Relaxed surfaces of ZnGaAlO4 (Imma)

Miller indices refer to the conventional cell with roughly a = 5.8 Å, b = 5.9 Å, c = 8.3 Å. A slab's termination, or an adsorbate's site, needn't be the most stable one. Unless it was free, the lattice is the bulk crystal's, which may come from another functional.

A (110) slab with H2O added as an adsorbate (8 Al, 8 Ga, 2 H, 33 O and 8 Zn atoms), relaxed in r2SCAN with the first 15 atoms held:
59
Lattice="8.1992 0 0 0 8.2198 0 0 0 22.1385" pbc="T T F"
O 1.878 3.796 6.269
Zn 3.241 4.915 6.303
O 2.26 0.187 6.574
O 6.257 4.335 6.596
O 3.922 2.027 6.685
O 8.08 6.005 6.669
Ga 4.133 0.146 6.829
Al 2.063 1.997 6.829
Ga 8.145 4.091 6.758
O 6.006 7.993 6.777
O 0.198 2.187 6.902
Al 6.269 6.143 6.911
O 4.3 6.23 6.855
Zn 1.096 7.204 7.539
Zn 5.214 3.086 7.65
Ga 6.238 0.041 8.713
Al 0.05 2.067 8.732
O 1.994 2.206 8.704
O 0.196 3.999 8.729
O 6.058 6.253 8.749
O 0.004 0.159 8.821
O 4.247 8.077 8.753
O 6.348 2.013 8.893
O 4.039 4.275 8.862
O 2.243 6.087 8.897
Al 4.162 6.199 8.863
Ga 2.086 4.121 8.982
Zn 3.157 1.069 9.785
Zn 7.262 5.166 9.794
O 8.17 2.008 10.74
Ga 0.095 0.018 10.769
O 6.34 0.174 10.76
Al 6.244 2.075 10.79
O 4.061 6.126 10.766
O 4.327 2.158 10.903
O 6.166 3.973 10.879
Ga 4.194 4.169 10.931
O 2.221 4.286 10.865
Al 2.158 6.204 10.891
O 0.23 6.266 10.9
O 2.045 8.113 10.874
Zn 1.123 3.111 11.984
Zn 5.24 7.241 12.016
Al 4.158 2.05 12.742
Al 0.114 6.125 12.745
O 6.111 2.158 12.791
Ga 6.248 4.242 12.798
O 1.969 6.313 12.761
Ga 2.28 8.202 12.802
O 4.367 3.901 12.868
O 0.24 8.044 12.922
O 4.131 0.246 13.039
O 2.307 1.927 13.038
O 6.487 6.104 12.965
O 8.165 4.284 13.097
Zn 7.462 1.219 13.615
H 1.289 2.165 14.411
H 0.215 3.251 14.426
O 0.392 2.346 14.816

A (110) slab with H2O added as an adsorbate (8 Al, 8 Ga, 2 H, 33 O and 8 Zn atoms), relaxed in r2SCAN with the first 15 atoms held:
59
Lattice="8.1992 0 0 0 8.2198 0 0 0 22.1385" pbc="T T F"
O 1.878 3.796 6.269
Zn 3.241 4.915 6.303
O 2.26 0.187 6.574
O 6.257 4.335 6.596
O 3.922 2.027 6.685
O 8.08 6.005 6.669
Ga 4.133 0.146 6.829
Al 2.063 1.997 6.829
Ga 8.145 4.091 6.758
O 6.006 7.993 6.777
O 0.198 2.187 6.902
Al 6.269 6.143 6.911
O 4.3 6.23 6.855
Zn 1.096 7.204 7.539
Zn 5.214 3.086 7.65
Ga 6.242 0.049 8.703
Al 0.053 2.072 8.737
O 1.997 2.211 8.702
O 0.198 4.003 8.728
O 0.008 0.159 8.819
Al 4.155 6.197 8.846
O 6.056 6.254 8.75
O 4.246 8.076 8.752
O 6.35 2.014 8.895
O 4.037 4.274 8.869
O 2.243 6.087 8.905
Ga 2.079 4.119 9.017
Zn 3.158 1.078 9.777
Zn 7.273 5.169 9.795
O 6.336 0.167 10.745
O 8.184 2.011 10.725
Ga 0.1 0.043 10.769
Al 6.269 2.078 10.806
O 4.055 6.129 10.753
O 4.339 2.144 10.903
O 6.168 3.98 10.874
Ga 4.204 4.166 10.922
O 2.227 4.289 10.901
Al 2.158 6.212 10.903
O 0.239 6.286 10.895
O 2.066 8.121 10.888
Zn 5.285 7.149 11.877
Zn 1.112 3.079 12.098
Al 4.189 2.112 12.727
Al 0.114 6.119 12.734
Ga 2.163 0.042 12.815
O 6.123 2.121 12.76
Ga 6.304 4.205 12.809
O 1.966 6.373 12.787
O 4.406 3.931 12.864
O 0.184 8.09 12.891
O 2.39 1.894 12.996
O 6.484 6.12 12.973
O 4.182 0.188 13.083
O 8.172 4.312 13.051
Zn 6.944 0.689 13.749
H 4.638 0.063 14.003
O 5.706 0.301 15.085
H 5.889 7.714 15.572

A (110) slab (8 Al, 8 Ga, 32 O and 8 Zn atoms), relaxed in r2SCAN with the first 15 atoms held:
56
Lattice="8.1992 0 0 0 8.2198 0 0 0 22.1385" pbc="T T F"
O 1.878 3.796 6.269
Zn 3.241 4.915 6.303
O 2.26 0.187 6.574
O 6.257 4.335 6.596
O 3.922 2.027 6.685
O 8.08 6.005 6.669
Ga 4.133 0.146 6.829
Al 2.063 1.997 6.829
Ga 8.145 4.091 6.758
O 6.006 7.993 6.777
O 0.198 2.187 6.902
Al 6.269 6.143 6.911
O 4.3 6.23 6.855
Zn 1.096 7.204 7.539
Zn 5.214 3.086 7.65
Ga 6.219 0.044 8.704
Al 0.05 2.087 8.729
O 1.991 2.201 8.706
O 0.191 4.007 8.739
O 8.195 0.163 8.763
O 6.065 6.258 8.754
O 4.242 8.078 8.764
O 6.35 2.005 8.892
O 4.036 4.272 8.863
O 2.237 6.089 8.916
Al 4.158 6.191 8.866
Ga 2.083 4.114 9.016
Zn 3.147 1.071 9.817
Zn 7.272 5.181 9.832
Ga 0.137 0.004 10.636
O 8.182 1.98 10.736
O 6.382 0.162 10.791
Al 6.261 2.08 10.786
O 4.07 6.116 10.76
O 4.353 2.146 10.899
O 6.178 3.968 10.888
Ga 4.2 4.155 10.948
O 2.224 4.273 10.89
Al 2.171 6.195 10.924
O 0.229 6.309 10.947
O 2.03 8.115 10.914
Zn 5.207 7.196 12.01
Zn 1.125 3.096 12.118
Al 4.149 2.032 12.741
O 6.12 2.122 12.796
Ga 6.287 4.252 12.822
Al 0.156 6.105 12.823
O 2.023 6.295 12.753
O 4.414 3.882 12.875
Ga 2.275 8.199 12.894
O 2.339 1.893 12.985
O 6.497 6.131 12.967
O 4.159 0.224 13.059
O 8.158 4.295 13.082
Zn 7.194 0.817 13.342
O 0.346 7.905 13.381

A (110) slab with NH3 added as an adsorbate (8 Al, 8 Ga, 3 H, 1 N, 32 O and 8 Zn atoms), relaxed in r2SCAN with the first 15 atoms held:
60
Lattice="8.1992 0 0 0 8.2198 0 0 0 22.1385" pbc="T T F"
O 1.878 3.796 6.269
Zn 3.241 4.915 6.303
O 2.26 0.187 6.574
O 6.257 4.335 6.596
O 3.922 2.027 6.685
O 8.08 6.005 6.669
Ga 4.133 0.146 6.829
Al 2.063 1.997 6.829
Ga 8.145 4.091 6.758
O 6.006 7.993 6.777
O 0.198 2.187 6.902
Al 6.269 6.143 6.911
O 4.3 6.23 6.855
Zn 1.096 7.204 7.539
Zn 5.214 3.086 7.65
Ga 6.242 0.045 8.708
Al 0.053 2.071 8.736
O 1.996 2.209 8.702
O 0.198 4.001 8.728
O 6.057 6.254 8.749
O 0.004 0.158 8.821
O 4.249 8.075 8.754
O 6.349 2.013 8.893
O 4.039 4.274 8.867
O 2.244 6.084 8.901
Al 4.158 6.195 8.85
Ga 2.081 4.116 9.012
Zn 3.161 1.079 9.777
Zn 7.27 5.168 9.789
O 8.176 2.015 10.725
Ga 0.108 0.043 10.772
O 6.339 0.171 10.765
Al 6.265 2.083 10.794
O 4.06 6.124 10.758
O 4.342 2.161 10.893
O 6.168 3.987 10.882
Ga 4.195 4.165 10.931
O 2.222 4.286 10.895
Al 2.158 6.208 10.894
O 0.233 6.279 10.891
O 2.062 8.115 10.869
Zn 5.209 7.207 11.934
Zn 1.096 3.088 12.094
Al 4.163 2.068 12.719
Al 0.128 6.129 12.723
Ga 2.253 0.035 12.796
O 6.124 2.133 12.774
Ga 6.292 4.226 12.801
O 1.98 6.356 12.772
O 4.407 3.913 12.881
O 0.217 8.066 12.889
O 2.351 1.919 12.994
O 6.476 6.146 13.011
O 4.164 0.234 13.075
O 8.156 4.327 13.066
Zn 6.917 0.672 13.608
H 5.006 8.109 14.784
H 6.191 7.017 15.012
N 5.966 8.003 15.14
H 6.033 0.051 16.112

A (110) slab (8 Al, 8 Ga, 32 O and 8 Zn atoms), relaxed in r2SCAN with the first 15 atoms held:
56
Lattice="8.1992 0 0 0 8.2198 0 0 0 22.1385" pbc="T T F"
O 1.878 3.796 6.269
Zn 3.241 4.915 6.303
O 2.26 0.187 6.574
O 6.257 4.335 6.596
O 3.922 2.027 6.685
O 8.08 6.005 6.669
Ga 4.133 0.146 6.829
Al 2.063 1.997 6.829
Ga 8.145 4.091 6.758
O 6.006 7.993 6.777
O 0.198 2.187 6.902
Al 6.269 6.143 6.911
O 4.3 6.23 6.855
Zn 1.096 7.204 7.539
Zn 5.214 3.086 7.65
Ga 6.245 0.047 8.708
Al 0.055 2.073 8.739
O 1.995 2.207 8.701
O 0.194 4.002 8.727
O 0.005 0.16 8.827
Al 4.15 6.189 8.83
O 6.056 6.256 8.751
O 4.252 8.075 8.757
O 6.35 2.014 8.899
O 4.031 4.27 8.855
O 2.236 6.083 8.89
Ga 2.076 4.113 9.016
Zn 3.167 1.087 9.783
Zn 7.278 5.178 9.796
O 8.184 2.022 10.728
O 4.035 6.101 10.722
Ga 0.13 0.055 10.78
O 6.346 0.178 10.789
Al 6.274 2.106 10.8
O 4.349 2.172 10.888
O 6.171 4.005 10.889
Ga 4.19 4.149 10.925
O 2.214 4.283 10.9
Al 2.146 6.208 10.888
O 0.244 6.289 10.892
O 2.079 8.121 10.881
Zn 5.14 7.141 11.86
Zn 1.094 3.08 12.133
Al 4.2 2.082 12.732
Al 0.139 6.162 12.737
Ga 2.29 0.035 12.822
O 6.129 2.135 12.779
Ga 6.293 4.255 12.822
O 2.001 6.379 12.77
O 4.418 3.936 12.87
O 0.19 8.064 12.906
O 2.391 1.904 12.99
O 6.475 6.225 12.986
O 4.269 0.245 13.055
O 8.149 4.365 13.053
Zn 6.617 0.377 13.262
